Relaxed structures: Fm-3m TaC(100) on I-42d AgAlTe2(103)

14 cells of TaC(100) on 2 of AgAlTe2(103), with [011] along [010]; the film is strained by +2.0% and +0.6% in the plane and −0.1% along its normal. The learned potential PET-MAD placed the film on the substrate, for up to three pairs of terminations. DFT then relaxed up to 6 Å on each side of the interface, with the rest of the substrate held and the rest of the film rigid, and the same atoms of each slab alone.

The interface (24 Ag, 24 Al, 84 C, 84 Ta and 48 Te atoms), relaxed in r2SCAN+rVV10:
264
Lattice="6.3378 0 0 0 22.4993 0 0 0 46.08" pbc="T T F"
Te 1.028 9.081 6.818
Te 4.196 20.33 6.818
Te 1.5 4.655 7.36
Te 4.669 15.904 7.36
Ag 2.883 10.661 7.796
Ag 6.052 21.911 7.796
Ag 2.533 7.132 8.104
Ag 5.701 18.381 8.104
Al 2.686 3.055 8.829
Al 5.854 14.305 8.829
Te 1.832 0.604 8.881
Te 5 11.854 8.881
Al 0.073 9.588 9.131
Al 3.242 20.837 9.131
Te 4.787 7.553 9.683
Te 1.618 18.802 9.683
Ag 0.35 5.369 9.783
Ag 3.518 16.618 9.783
Te 4.675 3.336 10.462
Te 1.506 14.586 10.462
Ag 6.251 1.049 10.894
Ag 3.082 12.299 10.894
Te 1.576 10.008 11.263
Te 4.745 21.258 11.263
Al 3.219 8.01 11.726
Al 0.05 19.259 11.726
Te 1.713 5.897 12.161
Te 4.882 17.147 12.161
Al 3.169 3.754 12.585
Al 0 15.004 12.585
Te 1.584 1.72 13.077
Te 4.753 12.97 13.077
Ag 0 10.718 13.432
Ag 3.169 21.968 13.432
Te 4.625 8.575 13.856
Te 1.456 19.825 13.856
Ag 0 6.432 14.279
Ag 3.169 17.682 14.279
Te 4.753 4.181 14.634
Te 1.584 15.43 14.634
Al 0 2.146 15.127
Al 3.169 13.396 15.127
Te 4.882 0.003 15.55
Te 1.713 11.253 15.55
Al 3.169 9.11 15.974
Al 0 20.36 15.974
Te 1.584 7.076 16.466
Te 4.753 18.325 16.466
Ag 3.169 4.824 16.821
Ag 0 16.074 16.821
Te 1.456 2.681 17.244
Te 4.625 13.931 17.244
Ag 3.169 0.538 17.668
Ag 0 11.788 17.668
Te 4.753 9.536 18.023
Te 1.584 20.786 18.023
Al 0 7.502 18.515
Al 3.169 18.752 18.515
Te 4.882 5.359 18.939
Te 1.713 16.609 18.939
Al 0 3.216 19.362
Al 3.169 14.466 19.362
Te 4.753 1.182 19.855
Te 1.584 12.431 19.855
Ag 3.169 10.18 20.209
Ag 0 21.429 20.209
Te 1.456 8.037 20.633
Te 4.625 19.286 20.633
Ag 3.169 5.894 21.057
Ag 0 17.144 21.057
Te 1.586 3.649 21.388
Te 4.775 14.896 21.37
Al 3.176 1.611 21.944
Al 0.07 12.932 21.93
Te 5.143 10.645 21.995
Te 1.784 21.91 22.265
Al 0.055 8.508 22.876
Al 3.284 19.801 22.857
Ag 5.874 4.547 23.024
Te 1.566 17.87 23.188
Te 4.476 6.84 23.448
Ag 3.055 15.628 23.421
Ag 2.803 10.946 23.471
Te 4.627 2.338 24.045
Te 1.611 13.378 23.994
Ag 5.907 22.355 24.055
Te 4.784 20.052 25.024
Te 1.487 9.066 25.063
Te 1.416 5.045 25.209
Te 5.028 15.852 25.345
Te 4.807 11.39 25.433
Al 0.372 18.079 25.552
Te 1.696 0.57 25.699
Al 3.012 7.024 25.789
Al 6.094 13.511 25.923
Al 2.863 3.038 25.954
C 3.123 6.981 27.848
C 3.117 3.701 27.94
C 6.294 13.455 27.981
C 6.245 3.732 28.107
C 6.246 6.969 28.087
C 3.079 10.205 28.129
C 3.069 13.437 28.118
C 3.071 16.655 28.116
C 3.074 19.85 28.127
C 6.244 19.86 28.14
C 3.163 0.537 28.228
C 6.203 0.541 28.194
Ta 4.721 5.331 28.246
Ta 1.461 5.372 28.172
Ta 1.475 8.655 28.219
C 6.276 10.187 28.16
Ta 4.641 11.774 28.183
Ta 4.664 15.141 28.21
C 6.265 16.646 28.182
Ta 1.462 18.228 28.19
Ta 1.533 21.436 28.221
Ta 1.458 2.101 28.273
Ta 4.704 2.084 28.316
Ta 4.706 8.607 28.267
Ta 1.53 11.784 28.28
Ta 1.549 15.049 28.281
Ta 4.628 18.296 28.283
Ta 4.693 21.439 28.274
Ta 3.025 3.766 30.329
C 1.512 5.38 30.329
C 4.67 5.361 30.305
Ta 3.055 6.956 30.324
C 1.509 8.604 30.33
C 4.671 8.567 30.322
C 1.505 11.824 30.334
C 4.672 11.809 30.349
Ta 6.203 13.412 30.343
C 1.502 15.017 30.334
C 4.669 18.258 30.35
C 1.506 21.429 30.348
Ta 3.038 0.514 30.411
Ta 6.305 0.535 30.419
C 1.505 2.148 30.382
C 4.671 2.158 30.367
Ta 6.318 3.792 30.384
Ta 6.306 6.952 30.36
Ta 3.108 10.231 30.39
Ta 6.233 10.215 30.394
Ta 3.15 13.424 30.374
C 4.675 15.043 30.354
Ta 3.088 16.639 30.4
Ta 6.246 16.644 30.388
C 1.493 18.231 30.352
Ta 3.043 19.83 30.407
Ta 6.302 19.856 30.394
C 4.674 21.441 30.364
Ta 1.511 5.372 32.531
Ta 4.681 5.385 32.523
C 3.091 6.984 32.55
Ta 1.498 8.575 32.53
Ta 4.672 8.612 32.532
Ta 1.504 11.792 32.534
Ta 1.509 15.028 32.542
Ta 4.663 18.22 32.548
C 3.099 0.559 32.605
C 6.246 0.553 32.608
Ta 1.505 2.175 32.56
Ta 4.673 2.162 32.565
C 3.095 3.775 32.564
C 6.249 3.77 32.593
C 6.251 6.988 32.58
C 3.085 10.194 32.598
C 6.261 10.2 32.598
Ta 4.676 11.817 32.557
C 3.082 13.416 32.589
C 6.261 13.417 32.572
Ta 4.672 15.027 32.55
C 3.082 16.628 32.604
C 6.258 16.626 32.599
Ta 1.498 18.234 32.576
C 3.086 19.836 32.606
C 6.25 19.835 32.601
Ta 1.504 21.448 32.573
Ta 4.667 21.43 32.566
Ta 3.086 0.556 34.794
Ta 6.255 0.556 34.794
C 1.502 2.163 34.794
C 4.671 2.163 34.794
Ta 3.086 3.771 34.794
Ta 6.255 3.771 34.794
C 1.502 5.378 34.794
C 4.671 5.378 34.794
Ta 3.086 6.985 34.794
Ta 6.255 6.985 34.794
C 1.502 8.592 34.794
C 4.671 8.592 34.794
Ta 3.086 10.199 34.794
Ta 6.255 10.199 34.794
C 1.502 11.806 34.794
C 4.671 11.806 34.794
Ta 3.086 13.413 34.794
Ta 6.255 13.413 34.794
C 1.502 15.02 34.794
C 4.671 15.02 34.794
Ta 3.086 16.627 34.794
Ta 6.255 16.627 34.794
C 1.502 18.234 34.794
C 4.671 18.234 34.794
Ta 3.086 19.841 34.794
Ta 6.255 19.841 34.794
C 1.502 21.448 34.794
C 4.671 21.448 34.794
C 3.088 0.556 37.034
C 6.257 0.556 37.034
Ta 1.503 2.162 36.96
Ta 4.672 2.162 36.96
C 3.088 3.77 37.034
C 6.257 3.77 37.034
Ta 1.503 5.376 36.96
Ta 4.672 5.376 36.96
C 3.088 6.984 37.034
C 6.257 6.984 37.034
Ta 1.503 8.591 36.96
Ta 4.672 8.591 36.96
C 3.088 10.199 37.034
C 6.257 10.199 37.034
Ta 1.503 11.805 36.96
Ta 4.672 11.805 36.96
C 3.088 13.413 37.034
C 6.257 13.413 37.034
Ta 1.503 15.019 36.96
Ta 4.672 15.019 36.96
C 3.088 16.627 37.034
C 6.257 16.627 37.034
Ta 1.503 18.233 36.96
Ta 4.672 18.233 36.96
C 3.088 19.841 37.034
C 6.257 19.841 37.034
Ta 1.503 21.447 36.96
Ta 4.672 21.447 36.96
Ta 3.091 0.559 39.085
Ta 6.26 0.559 39.085
Ta 3.091 3.773 39.085
Ta 6.26 3.773 39.085
Ta 3.091 6.988 39.085
Ta 6.26 6.988 39.085
Ta 3.091 10.202 39.085
Ta 6.26 10.202 39.085
Ta 3.091 13.416 39.085
Ta 6.26 13.416 39.085
Ta 3.091 16.63 39.085
Ta 6.26 16.63 39.085
Ta 3.091 19.844 39.085
Ta 6.26 19.844 39.085
C 1.506 2.164 39.298
C 4.675 2.164 39.298
C 1.506 5.379 39.298
C 4.675 5.379 39.298
C 1.506 8.593 39.298
C 4.675 8.593 39.298
C 1.506 11.807 39.298
C 4.675 11.807 39.298
C 1.506 15.021 39.298
C 4.675 15.021 39.298
C 1.506 18.235 39.298
C 4.675 18.235 39.298
C 1.506 21.45 39.298
C 4.675 21.45 39.298

The strained slab of Fm-3m TaC(100) alone (84 C and 84 Ta atoms), relaxed in r2SCAN+rVV10:
168
Lattice="6.3378 0 0 0 22.4993 0 0 0 25.6" pbc="T T F"
C 3.075 0.562 7.201
C 6.244 0.562 7.201
C 3.075 3.777 7.201
C 6.244 3.777 7.201
C 3.075 6.991 7.201
C 6.244 6.991 7.201
C 3.075 10.205 7.201
C 6.244 10.205 7.201
C 3.075 13.419 7.201
C 6.244 13.419 7.201
C 3.075 16.633 7.201
C 6.244 16.633 7.201
C 3.075 19.848 7.201
C 6.244 19.848 7.201
Ta 1.491 2.17 7.389
Ta 4.66 2.17 7.389
Ta 1.491 5.384 7.389
Ta 4.66 5.384 7.389
Ta 1.491 8.598 7.389
Ta 4.66 8.598 7.389
Ta 1.491 11.813 7.389
Ta 4.66 11.812 7.389
Ta 1.491 15.027 7.389
Ta 4.66 15.027 7.389
Ta 1.491 18.241 7.389
Ta 4.66 18.241 7.389
Ta 1.491 21.455 7.389
Ta 4.66 21.455 7.389
C 1.491 2.17 9.449
C 4.66 2.169 9.449
C 1.491 5.384 9.449
C 4.66 5.384 9.449
C 1.491 8.598 9.449
C 4.66 8.598 9.449
C 1.491 11.812 9.449
C 4.659 11.812 9.449
C 1.491 15.026 9.45
C 4.66 15.026 9.45
C 1.491 18.24 9.45
C 4.66 18.241 9.45
C 1.491 21.454 9.45
C 4.66 21.455 9.45
Ta 3.075 0.562 9.506
Ta 6.245 0.562 9.506
Ta 3.075 3.777 9.506
Ta 6.244 3.777 9.506
Ta 3.075 6.991 9.506
Ta 6.244 6.991 9.506
Ta 3.075 10.205 9.506
Ta 6.244 10.205 9.506
Ta 3.075 13.42 9.506
Ta 6.244 13.419 9.506
Ta 3.075 16.633 9.506
Ta 6.244 16.634 9.506
Ta 3.075 19.848 9.506
Ta 6.244 19.848 9.506
C 3.075 0.562 11.709
C 6.244 0.562 11.709
Ta 1.49 2.169 11.66
Ta 4.66 2.17 11.66
C 3.075 3.776 11.709
C 6.244 3.777 11.709
Ta 1.493 5.383 11.66
Ta 4.658 5.383 11.659
C 3.075 6.991 11.709
C 6.244 6.99 11.709
Ta 1.49 8.597 11.66
Ta 4.66 8.597 11.659
C 3.075 10.205 11.709
C 6.244 10.204 11.709
Ta 1.489 11.812 11.66
Ta 4.661 11.811 11.66
C 3.075 13.418 11.709
C 6.244 13.418 11.709
Ta 1.49 15.025 11.66
Ta 4.66 15.025 11.66
C 3.075 16.633 11.709
C 6.244 16.633 11.709
Ta 1.491 18.239 11.661
Ta 4.66 18.24 11.66
C 3.075 19.847 11.709
C 6.244 19.848 11.709
Ta 1.492 21.454 11.661
Ta 4.658 21.453 11.66
Ta 3.075 0.562 13.906
Ta 6.244 0.562 13.906
C 1.491 2.169 13.906
C 4.66 2.169 13.906
Ta 3.075 3.776 13.906
Ta 6.244 3.776 13.906
C 1.491 5.384 13.906
C 4.66 5.384 13.906
Ta 3.075 6.991 13.906
Ta 6.244 6.991 13.906
C 1.491 8.598 13.906
C 4.66 8.598 13.906
Ta 3.075 10.205 13.906
Ta 6.244 10.205 13.906
C 1.491 11.812 13.906
C 4.66 11.812 13.906
Ta 3.075 13.419 13.906
Ta 6.244 13.419 13.906
C 1.491 15.026 13.906
C 4.66 15.026 13.906
Ta 3.075 16.633 13.906
Ta 6.244 16.633 13.906
C 1.491 18.24 13.906
C 4.66 18.24 13.906
Ta 3.075 19.847 13.906
Ta 6.244 19.847 13.906
C 1.491 21.454 13.906
C 4.66 21.454 13.906
C 3.077 0.562 16.147
C 6.245 0.562 16.147
Ta 1.492 2.168 16.073
Ta 4.66 2.168 16.073
C 3.077 3.776 16.147
C 6.245 3.776 16.147
Ta 1.492 5.382 16.073
Ta 4.66 5.382 16.073
C 3.077 6.99 16.147
C 6.245 6.99 16.147
Ta 1.492 8.597 16.073
Ta 4.66 8.597 16.073
C 3.077 10.205 16.147
C 6.245 10.205 16.147
Ta 1.492 11.811 16.073
Ta 4.66 11.811 16.073
C 3.077 13.419 16.147
C 6.245 13.419 16.147
Ta 1.492 15.025 16.073
Ta 4.66 15.025 16.073
C 3.077 16.633 16.147
C 6.245 16.633 16.147
Ta 1.492 18.239 16.073
Ta 4.66 18.239 16.073
C 3.077 19.847 16.147
C 6.245 19.847 16.147
Ta 1.492 21.453 16.073
Ta 4.66 21.453 16.073
Ta 3.08 0.565 18.198
Ta 6.248 0.565 18.198
Ta 3.08 3.78 18.198
Ta 6.248 3.78 18.198
Ta 3.08 6.994 18.198
Ta 6.248 6.994 18.198
Ta 3.08 10.208 18.198
Ta 6.248 10.208 18.198
Ta 3.08 13.422 18.198
Ta 6.248 13.422 18.198
Ta 3.08 16.636 18.198
Ta 6.248 16.636 18.198
Ta 3.08 19.85 18.198
Ta 6.248 19.85 18.198
C 1.495 2.171 18.411
C 4.664 2.171 18.411
C 1.495 5.385 18.411
C 4.664 5.385 18.411
C 1.495 8.599 18.411
C 4.664 8.599 18.411
C 1.495 11.813 18.411
C 4.664 11.813 18.411
C 1.495 15.027 18.411
C 4.664 15.027 18.411
C 1.495 18.241 18.411
C 4.664 18.241 18.411
C 1.495 21.456 18.411
C 4.664 21.456 18.411

The interface (24 Ag, 24 Al, 84 C, 84 Ta and 48 Te atoms), relaxed in r2SCAN+rVV10:
264
Lattice="6.3378 0 0 0 22.4993 0 0 0 48" pbc="T T F"
Te 4.644 10.504 7.325
Te 1.475 21.754 7.325
Te 4.879 6.382 8.354
Te 1.71 17.632 8.354
Al 5.755 8.826 8.715
Al 2.586 20.075 8.715
Te 4.734 2.262 9.484
Te 1.565 13.512 9.484
Ag 0.257 0.035 9.639
Ag 3.426 11.284 9.639
Al 5.943 4.503 9.738
Al 2.774 15.752 9.738
Te 1.458 9.203 10.29
Te 4.627 20.453 10.29
Ag 3.272 7.072 10.561
Ag 0.103 18.322 10.561
Te 1.724 4.788 11.142
Te 4.893 16.037 11.142
Al 3.191 2.597 11.562
Al 0.022 13.847 11.562
Te 1.681 0.517 11.992
Te 4.85 11.766 11.992
Al 0.025 9.657 12.427
Al 3.194 20.906 12.427
Te 4.749 7.63 12.892
Te 1.581 18.879 12.892
Ag 0 5.362 13.269
Ag 3.169 16.612 13.269
Te 4.625 3.219 13.692
Te 1.456 14.469 13.692
Ag 0 1.076 14.116
Ag 3.169 12.326 14.116
Te 1.584 10.074 14.471
Te 4.753 21.324 14.471
Al 3.169 8.04 14.963
Al 0 19.29 14.963
Te 1.713 5.897 15.386
Te 4.882 17.147 15.386
Al 3.169 3.754 15.81
Al 0 15.004 15.81
Te 1.584 1.72 16.302
Te 4.753 12.97 16.302
Ag 0 10.718 16.657
Ag 3.169 21.968 16.657
Te 4.625 8.575 17.081
Te 1.456 19.825 17.081
Ag 0 6.432 17.504
Ag 3.169 17.682 17.504
Te 4.753 4.181 17.859
Te 1.584 15.43 17.859
Al 0 2.146 18.352
Al 3.169 13.396 18.352
Te 4.882 0.003 18.775
Te 1.713 11.253 18.775
Al 3.169 9.11 19.199
Al 0 20.36 19.199
Te 1.584 7.076 19.691
Te 4.753 18.325 19.691
Ag 3.169 4.824 20.046
Ag 0 16.074 20.046
Te 1.456 2.681 20.469
Te 4.625 13.931 20.469
Ag 3.169 0.538 20.893
Ag 0 11.788 20.893
Te 4.753 9.536 21.248
Te 1.584 20.786 21.248
Al 0 7.502 21.74
Al 3.169 18.752 21.74
Te 4.882 5.359 22.164
Te 1.713 16.609 22.164
Al 6.33 3.179 22.623
Al 3.219 14.547 22.607
Te 1.667 12.434 22.942
Te 4.72 1.145 23.036
Ag 3.166 10.188 23.438
Ag 0 21.39 23.501
Te 1.558 7.956 23.838
Te 4.639 19.239 23.881
Ag 3.261 5.688 24.367
Ag 0.238 17.314 24.444
Te 4.831 15.03 24.632
Te 1.526 3.595 24.769
Al 0.011 12.95 24.872
Al 3.036 1.421 25.099
Al 6.024 8.431 25.513
Te 4.953 10.765 25.502
Te 1.734 21.727 25.67
Al 3.597 19.849 26.313
Te 1.827 17.842 26.64
Ag 5.765 4.239 26.69
Te 4.572 6.72 26.654
Te 1.574 13.686 26.703
Te 4.943 1.633 26.806
Ag 3.551 15.683 27.143
Ag 5.642 21.197 27.141
Ag 3.322 11.712 27.373
C 3.047 2.529 29.535
C 3.058 5.704 29.508
C 6.266 5.708 29.515
C 3.07 8.929 29.494
C 6.258 8.939 29.463
C 3.09 12.143 29.535
C 6.24 12.14 29.508
C 3.101 15.381 29.467
C 6.238 15.386 29.485
C 3.093 18.606 29.531
C 6.237 18.595 29.519
C 3.055 21.814 29.501
C 6.261 21.812 29.486
Ta 4.642 0.918 29.593
C 6.277 2.523 29.559
Ta 4.666 4.112 29.645
Ta 4.649 7.33 29.605
Ta 1.412 13.77 29.591
Ta 4.708 16.992 29.65
Ta 1.518 17.052 29.572
Ta 4.627 20.154 29.585
Ta 1.495 0.924 29.665
Ta 1.501 4.118 29.676
Ta 1.487 7.313 29.67
Ta 1.497 10.497 29.671
Ta 4.714 10.526 29.656
Ta 4.653 13.773 29.658
Ta 1.479 20.218 29.651
C 1.489 0.907 31.728
C 4.659 0.894 31.743
C 1.493 4.121 31.736
C 4.663 4.12 31.734
C 1.497 7.319 31.727
C 4.665 7.337 31.741
C 1.5 10.523 31.725
C 4.663 10.56 31.728
C 1.492 13.765 31.737
C 4.657 13.781 31.715
C 1.496 16.995 31.719
C 4.666 16.966 31.715
C 1.488 20.218 31.718
C 4.66 20.187 31.726
Ta 3.127 2.483 31.786
Ta 6.189 2.49 31.785
Ta 3.138 5.75 31.78
Ta 6.194 5.75 31.78
Ta 3.117 8.903 31.778
Ta 6.217 8.898 31.784
Ta 3.046 12.187 31.768
Ta 6.269 12.188 31.778
Ta 3.024 15.363 31.755
Ta 6.307 15.368 31.764
Ta 3.073 18.595 31.774
Ta 6.248 18.59 31.776
Ta 3.122 21.81 31.767
Ta 6.195 21.812 31.76
Ta 1.493 0.902 33.936
Ta 4.66 0.916 33.946
Ta 4.665 4.114 33.937
Ta 1.492 7.35 33.933
Ta 4.66 7.324 33.941
Ta 4.666 10.539 33.937
Ta 1.498 10.574 33.933
Ta 1.49 13.768 33.936
Ta 4.659 13.751 33.923
Ta 1.497 16.981 33.936
Ta 4.664 17 33.93
Ta 1.492 20.17 33.923
Ta 4.659 20.201 33.944
C 3.068 2.516 33.987
C 6.258 2.515 33.988
Ta 1.495 4.117 33.953
C 3.069 5.724 33.983
C 6.256 5.724 33.983
C 3.075 8.948 33.982
C 6.253 8.948 33.983
C 3.083 12.156 33.976
C 6.242 12.156 33.986
C 3.083 15.377 33.968
C 6.237 15.378 33.978
C 3.08 18.587 33.984
C 6.245 18.587 33.984
C 3.07 21.796 33.981
C 6.25 21.795 33.977
C 1.494 0.908 36.182
C 4.663 0.908 36.182
Ta 3.078 2.515 36.182
Ta 6.247 2.515 36.182
C 1.494 4.122 36.182
C 4.663 4.122 36.182
Ta 3.078 5.729 36.182
Ta 6.247 5.729 36.182
C 1.494 7.336 36.182
C 4.663 7.336 36.182
Ta 3.078 8.944 36.182
Ta 6.247 8.944 36.182
C 1.494 10.551 36.182
C 4.663 10.551 36.182
Ta 3.078 12.158 36.182
Ta 6.247 12.158 36.182
C 1.494 13.765 36.182
C 4.663 13.765 36.182
Ta 3.078 15.372 36.182
Ta 6.247 15.372 36.182
C 1.494 16.979 36.182
C 4.663 16.979 36.182
Ta 3.078 18.586 36.182
Ta 6.247 18.586 36.182
C 1.494 20.193 36.182
C 4.663 20.193 36.182
Ta 3.078 21.8 36.182
Ta 6.247 21.8 36.182
Ta 1.495 0.907 38.349
Ta 4.664 0.907 38.349
Ta 1.495 4.121 38.349
Ta 4.664 4.121 38.349
Ta 1.495 7.335 38.349
Ta 4.664 7.335 38.349
Ta 1.495 10.55 38.349
Ta 4.664 10.55 38.349
Ta 1.495 13.764 38.349
Ta 4.664 13.764 38.349
Ta 1.495 16.978 38.349
Ta 4.664 16.978 38.349
Ta 1.495 20.192 38.349
Ta 4.664 20.192 38.349
C 3.08 2.515 38.423
C 6.249 2.515 38.423
C 3.08 5.729 38.423
C 6.249 5.729 38.423
C 3.08 8.943 38.423
C 6.249 8.943 38.423
C 3.08 12.157 38.423
C 6.249 12.157 38.423
C 3.08 15.372 38.423
C 6.249 15.372 38.423
C 3.08 18.586 38.423
C 6.249 18.586 38.423
C 3.08 21.8 38.423
C 6.249 21.8 38.423
Ta 3.083 2.518 40.474
Ta 6.252 2.518 40.474
Ta 3.083 5.732 40.474
Ta 6.252 5.732 40.474
Ta 3.083 8.947 40.474
Ta 6.252 8.947 40.474
Ta 3.083 12.161 40.474
Ta 6.252 12.161 40.474
Ta 3.083 15.375 40.474
Ta 6.252 15.375 40.474
Ta 3.083 18.589 40.474
Ta 6.252 18.589 40.474
Ta 3.083 21.803 40.474
Ta 6.252 21.803 40.474
C 1.498 0.909 40.687
C 4.667 0.909 40.687
C 1.498 4.123 40.687
C 4.667 4.123 40.687
C 1.498 7.338 40.687
C 4.667 7.338 40.687
C 1.498 10.552 40.687
C 4.667 10.552 40.687
C 1.498 13.766 40.687
C 4.667 13.766 40.687
C 1.498 16.98 40.687
C 4.667 16.98 40.687
C 1.498 20.194 40.687
C 4.667 20.194 40.687
